Relaxed structures: Pm-3m LaPd3(111) on Cmcm CaTi2O4(010)

2 cells of LaPd3(111) on 2 of CaTi2O4(010), with [10-1] along [100]; the film is strained by +3.8% and −2.2% in the plane and −0.5% along its normal. The learned potential PET-MAD placed the film on the substrate, for up to three pairs of terminations. DFT then relaxed up to 6 Å on each side of the interface, with the rest of the substrate held and the rest of the film rigid, and the same atoms of each slab alone.

The interface (12 Ca, 10 La, 48 O, 30 Pd and 24 Ti atoms), relaxed in r2SCAN+rVV10:
124
Lattice="6.1402 0 0 0 10.0269 0 0 0 40.32" pbc="T T F"
O 1.532 4.915 7.267
O 4.602 4.915 7.267
O 0 7.473 7.829
O 3.07 7.473 7.829
Ti 3.061 5.617 8.128
Ti 6.131 5.617 8.128
Ca 1.538 2.568 8.163
Ca 4.608 2.568 8.163
Ti 0.004 9.24 8.241
Ti 3.074 9.24 8.241
O 3.067 1.106 9.23
O 6.137 1.106 9.23
O 0 3.901 9.278
O 3.07 3.901 9.278
O 1.539 6.036 9.64
O 4.609 6.036 9.64
O 1.527 8.966 9.666
O 4.597 8.966 9.666
Ti 1.533 0.662 10.601
Ti 4.603 0.662 10.601
Ti 1.537 4.366 10.65
Ti 4.607 4.366 10.65
Ca 0 7.468 10.682
Ca 3.07 7.468 10.682
O 1.533 2.511 11.283
O 4.604 2.511 11.283
O 3.069 0.041 11.857
O 6.139 0.041 11.857
O 0.001 5.01 11.868
O 3.071 5.01 11.868
O 1.533 7.519 12.455
O 4.604 7.519 12.455
Ca 0 2.507 13.025
Ca 3.07 2.507 13.025
Ti 1.535 5.656 13.054
Ti 4.605 5.656 13.054
Ti 1.535 9.384 13.054
Ti 4.605 9.384 13.054
O 1.535 1.071 14.115
O 4.605 1.071 14.115
O 1.535 3.942 14.115
O 4.605 3.942 14.115
O 0 6.085 14.442
O 3.07 6.085 14.442
O 0 8.955 14.442
O 3.07 8.955 14.442
Ti 0 0.642 15.503
Ti 3.07 0.642 15.503
Ti 0 4.371 15.503
Ti 3.07 4.371 15.503
Ca 1.535 7.52 15.532
Ca 4.605 7.52 15.532
O 0.009 2.511 16.104
O 3.061 2.511 16.104
O 1.535 9.977 16.647
O 1.536 5.053 16.674
O 4.605 5.052 16.68
O 4.605 9.98 16.651
O 0.006 7.508 17.282
O 3.065 7.507 17.281
Ca 1.535 2.542 17.936
Ca 4.604 2.531 17.858
Ti 0.014 5.639 17.936
Ti 3.058 5.64 17.937
Ti 0.009 9.371 17.868
Ti 3.062 9.372 17.868
O 3.093 1.043 18.88
O 6.12 1.044 18.883
O 3.094 3.966 18.925
O 6.114 3.965 18.924
O 4.605 8.943 19.208
O 1.536 8.956 19.228
O 1.537 6.078 19.326
O 4.606 6.11 19.276
Ti 4.606 0.638 20.308
Ca 3.101 7.577 20.324
Ca 6.11 7.574 20.319
Ti 1.532 0.66 20.384
Ti 4.613 4.371 20.357
Ti 1.543 4.317 20.512
O 1.539 2.456 20.653
O 4.604 2.45 20.809
O 3.072 9.961 21.247
O 6.138 9.952 21.248
Pd 3.252 5.303 22.32
Pd 5.921 5.297 22.323
La 4.513 2.555 23.256
Pd 4.581 7.499 23.35
Pd 3.147 9.855 23.462
Pd 6.002 9.867 23.46
La 1.503 7.361 23.628
Pd 1.512 3.904 23.783
Pd 4.569 0.79 25.709
La 1.495 0.868 25.67
La 4.572 5.756 25.654
Pd 3.148 3.254 25.844
Pd 5.986 3.253 25.825
Pd 3.042 8.309 25.801
Pd 6.099 8.31 25.799
Pd 1.501 5.79 25.86
Pd 3.033 1.598 28.165
Pd 6.102 1.597 28.166
La 1.497 4.104 28.166
Pd 4.568 4.103 28.166
Pd 3.032 6.61 28.166
Pd 6.103 6.612 28.165
Pd 1.498 9.116 28.166
La 4.567 9.117 28.166
Pd 1.497 2.398 30.567
La 4.568 2.418 30.555
Pd 3.083 4.953 30.56
Pd 6.05 4.951 30.562
La 1.498 7.432 30.555
Pd 4.567 7.411 30.567
Pd 0.013 9.966 30.56
Pd 2.98 9.965 30.562
Pd 4.567 0.71 32.849
Pd 1.496 5.723 32.849
Pd 2.997 3.247 32.858
Pd 6.135 3.245 32.861
Pd 3.065 8.258 32.861
Pd 6.067 8.26 32.858
La 1.494 0.724 33.076
La 4.564 5.737 33.076

The strained slab of Pm-3m LaPd3(111) alone (10 La and 30 Pd atoms), relaxed in r2SCAN+rVV10:
40
Lattice="6.1402 0 0 0 10.0269 0 0 0 23.04" pbc="T T F"
La 4.553 2.428 6.59
La 1.482 7.442 6.59
Pd 2.97 4.918 6.844
Pd 6.139 4.918 6.843
Pd 3.069 9.931 6.843
Pd 6.04 9.931 6.844
Pd 1.484 2.46 6.854
Pd 4.554 7.474 6.854
La 1.485 0.737 9.142
Pd 4.555 0.749 9.128
Pd 3.067 3.22 9.128
Pd 6.043 3.22 9.128
Pd 1.485 5.762 9.128
La 4.555 5.751 9.142
Pd 2.973 8.233 9.128
Pd 6.137 8.234 9.128
Pd 3.02 1.554 11.522
Pd 6.09 1.553 11.522
La 1.485 4.06 11.522
Pd 4.555 4.059 11.522
Pd 3.02 6.566 11.522
Pd 6.091 6.568 11.522
Pd 1.485 9.072 11.522
La 4.555 9.073 11.522
Pd 1.484 2.354 13.924
La 4.556 2.374 13.911
Pd 3.071 4.909 13.916
Pd 6.037 4.907 13.918
La 1.486 7.388 13.911
Pd 4.555 7.367 13.924
Pd 0.001 9.922 13.916
Pd 2.967 9.921 13.918
Pd 4.554 0.666 16.205
Pd 2.985 3.203 16.214
Pd 6.123 3.201 16.217
Pd 1.484 5.679 16.205
Pd 3.053 8.214 16.217
Pd 6.055 8.216 16.214
La 1.482 0.68 16.433
La 4.552 5.694 16.433

The interface (12 Ca, 10 La, 48 O, 30 Pd and 24 Ti atoms), relaxed in r2SCAN+rVV10:
124
Lattice="6.1402 0 0 0 10.0269 0 0 0 40.32" pbc="T T F"
O 1.532 5.865 7.409
O 4.602 5.865 7.409
O 1.532 9.173 7.408
O 4.602 9.173 7.408
Ca 3.067 7.519 8.003
Ca 6.137 7.519 8.003
Ti 1.533 0.53 8.484
Ti 4.603 0.53 8.484
Ti 1.533 4.482 8.488
Ti 4.603 4.482 8.488
O 1.537 2.507 8.767
O 4.607 2.507 8.767
O 3.067 0.091 9.625
O 6.137 0.091 9.625
O 3.067 4.923 9.625
O 6.137 4.923 9.625
O 1.533 7.52 10.049
O 4.603 7.52 10.049
Ca 0.001 2.506 10.67
Ca 3.071 2.506 10.67
Ti 1.535 5.71 10.756
Ti 4.605 5.71 10.756
Ti 1.537 9.33 10.756
Ti 4.607 9.33 10.756
O 1.534 1.068 11.791
O 4.604 1.068 11.791
O 1.534 3.945 11.789
O 4.604 3.945 11.789
O 0 6.101 12.154
O 3.07 6.101 12.154
O 0 8.94 12.155
O 3.07 8.94 12.155
Ti 0 0.642 13.183
Ti 3.07 0.642 13.183
Ti 0 4.371 13.183
Ti 3.07 4.371 13.183
Ca 1.535 7.52 13.212
Ca 4.605 7.52 13.212
O 0 2.507 13.789
O 3.07 2.507 13.789
O 1.535 0 14.383
O 4.605 0 14.383
O 1.535 5.013 14.383
O 4.605 5.013 14.383
O 0 7.52 14.977
O 3.07 7.52 14.977
Ca 1.535 2.507 15.555
Ca 4.605 2.507 15.555
Ti 0 5.656 15.584
Ti 3.07 5.656 15.584
Ti 0 9.384 15.584
Ti 3.07 9.384 15.584
O 3.086 1.078 16.658
O 6.121 1.091 16.653
O 0.012 3.936 16.663
O 3.058 3.929 16.662
O 4.607 6.04 16.95
O 1.524 6.053 16.945
O 1.536 9.004 16.946
O 4.593 8.989 16.94
Ti 1.51 0.676 18.026
Ti 4.586 4.349 18.038
Ca 3.058 7.506 17.994
Ca 6.12 7.543 17.988
Ti 4.646 0.638 18.059
Ti 1.561 4.378 18.056
O 1.54 2.523 18.667
O 4.609 2.499 18.676
O 0.024 5.086 19.223
O 3.037 5.192 19.172
O 6.081 9.858 19.154
O 3.108 9.963 19.206
O 1.503 7.533 19.603
O 4.591 7.506 19.626
Ti 1.528 9.338 20.343
Ti 4.603 5.719 20.399
Ca 3.088 2.351 20.63
Ca 0.012 2.663 20.567
Ti 1.476 5.838 20.57
Ti 4.472 9.149 20.656
O 1.401 0.925 21.247
O 4.729 0.841 21.342
O 1.678 4.134 21.306
O 4.484 4.093 21.29
Pd 1.802 7.619 22.674
Pd 4.707 7.61 22.762
Pd 0.123 5.273 23.129
La 0.143 0.171 23.217
La 3.177 5.051 23.237
Pd 3.222 9.978 23.255
Pd 1.516 2.722 23.485
Pd 4.844 2.714 23.483
La 0.155 6.9 25.494
Pd 3.217 6.878 25.573
Pd 4.728 9.341 25.608
Pd 1.696 9.35 25.599
Pd 0.13 1.786 25.7
La 3.203 1.845 25.684
Pd 1.657 4.403 25.672
Pd 4.752 4.409 25.659
Pd 1.67 1.029 28.01
Pd 4.741 1.028 28.01
La 0.136 3.536 28.01
Pd 3.206 3.537 28.01
Pd 1.671 6.041 28.01
Pd 4.74 6.043 28.01
La 3.206 8.549 28.01
Pd 0.136 8.55 28.01
La 0.136 0.208 30.399
Pd 3.205 0.228 30.412
Pd 1.721 2.687 30.404
Pd 4.688 2.688 30.406
Pd 0.135 5.242 30.412
La 3.207 5.221 30.399
Pd 1.618 7.702 30.406
Pd 4.791 7.7 30.404
Pd 0.135 1.916 32.693
Pd 1.635 4.392 32.702
Pd 4.774 4.394 32.705
Pd 3.205 6.929 32.693
Pd 1.704 9.408 32.705
Pd 4.706 9.406 32.702
La 3.202 1.902 32.921
La 0.132 6.915 32.921

The interface (12 Ca, 10 La, 48 O, 30 Pd and 24 Ti atoms), relaxed in r2SCAN+rVV10:
124
Lattice="6.1402 0 0 0 10.0269 0 0 0 40.32" pbc="T T F"
O 0.005 7.52 7.34
O 3.075 7.52 7.34
Ca 1.544 2.505 7.893
Ca 4.614 2.505 7.893
Ti 0.009 5.792 7.979
Ti 3.079 5.792 7.979
Ti 0.013 9.245 7.97
Ti 3.083 9.245 7.97
O 0.002 1.103 8.976
O 3.072 1.103 8.976
O 0.005 3.908 8.976
O 3.075 3.908 8.976
O 1.531 6.096 9.375
O 4.601 6.096 9.375
O 1.528 8.938 9.39
O 4.598 8.938 9.39
Ti 1.536 0.648 10.348
Ti 4.606 0.648 10.348
Ti 1.537 4.362 10.35
Ti 4.607 4.362 10.35
Ca 3.068 7.517 10.498
Ca 6.138 7.517 10.498
O 1.535 2.506 11.013
O 4.605 2.506 11.013
O 0 0.008 11.589
O 3.07 0.008 11.589
O 0.001 5.012 11.587
O 3.071 5.012 11.587
O 1.532 7.52 12.226
O 4.603 7.52 12.226
Ca 0 2.507 12.765
Ca 3.07 2.507 12.765
Ti 1.535 5.656 12.794
Ti 4.605 5.656 12.794
Ti 1.535 9.384 12.794
Ti 4.605 9.384 12.794
O 1.535 1.071 13.856
O 4.605 1.071 13.856
O 1.535 3.942 13.856
O 4.605 3.942 13.856
O 0 6.085 14.183
O 3.07 6.085 14.183
O 0 8.955 14.183
O 3.07 8.955 14.183
Ti 0 0.642 15.244
Ti 3.07 0.642 15.244
Ti 0 4.371 15.244
Ti 3.07 4.371 15.244
Ca 1.535 7.52 15.273
Ca 4.605 7.52 15.273
O 0 2.507 15.85
O 3.07 2.507 15.85
O 1.535 5.059 16.416
O 4.605 5.059 16.417
O 1.537 9.98 16.42
O 4.603 9.98 16.42
O 0 7.516 16.999
O 3.07 7.518 16.997
Ca 1.536 2.499 17.613
Ca 4.605 2.501 17.612
Ti 0 5.688 17.674
Ti 3.07 5.697 17.664
Ti 0 9.338 17.66
Ti 3.07 9.341 17.683
O 3.071 1.03 18.609
O 6.139 1.028 18.621
O 0.001 3.97 18.606
O 3.07 3.972 18.604
O 1.535 6.107 19.027
O 4.604 6.107 19.028
O 1.533 8.923 19.034
O 4.606 8.922 19.033
Ti 1.508 0.672 20.091
Ti 4.627 0.673 20.088
Ti 1.55 4.325 20.083
Ti 4.585 4.326 20.085
Ca 6.139 7.565 20.319
O 1.535 2.499 20.357
O 4.603 2.5 20.358
Ca 3.069 7.442 20.37
O 3.069 0.011 21.006
O 6.137 0.006 21.029
O 3.068 4.977 21
O 6.139 5.009 21.003
La 3.074 0.007 23.349
Pd 3.073 5.05 23.293
Pd 1.473 7.579 23.261
Pd 4.672 7.579 23.261
Pd 0.004 9.974 23.287
Pd 1.619 2.579 23.397
Pd 4.527 2.579 23.397
La 0.003 5.085 23.35
Pd 3.073 1.73 25.74
La 0.003 1.769 25.708
Pd 1.568 4.267 25.714
Pd 4.577 4.267 25.713
La 3.073 6.775 25.679
Pd 1.507 9.266 25.706
Pd 4.639 9.266 25.707
Pd 0.003 6.747 25.751
Pd 1.538 0.932 28.099
Pd 4.608 0.934 28.099
Pd 0.003 3.441 28.1
La 3.073 3.44 28.1
Pd 1.538 5.947 28.099
Pd 4.608 5.946 28.099
La 0.003 8.454 28.1
Pd 3.073 8.455 28.1
Pd 0.002 0.133 30.501
La 3.074 0.112 30.488
Pd 1.485 2.593 30.495
Pd 4.659 2.591 30.494
La 0.003 5.126 30.488
Pd 3.072 5.146 30.501
Pd 1.588 7.604 30.494
Pd 4.555 7.606 30.495
Pd 3.072 1.82 32.782
Pd 1.571 4.299 32.794
Pd 4.573 4.297 32.792
Pd 0.002 6.834 32.782
Pd 1.503 9.31 32.792
Pd 4.641 9.313 32.794
La 6.139 1.806 33.01
La 3.069 6.82 33.01
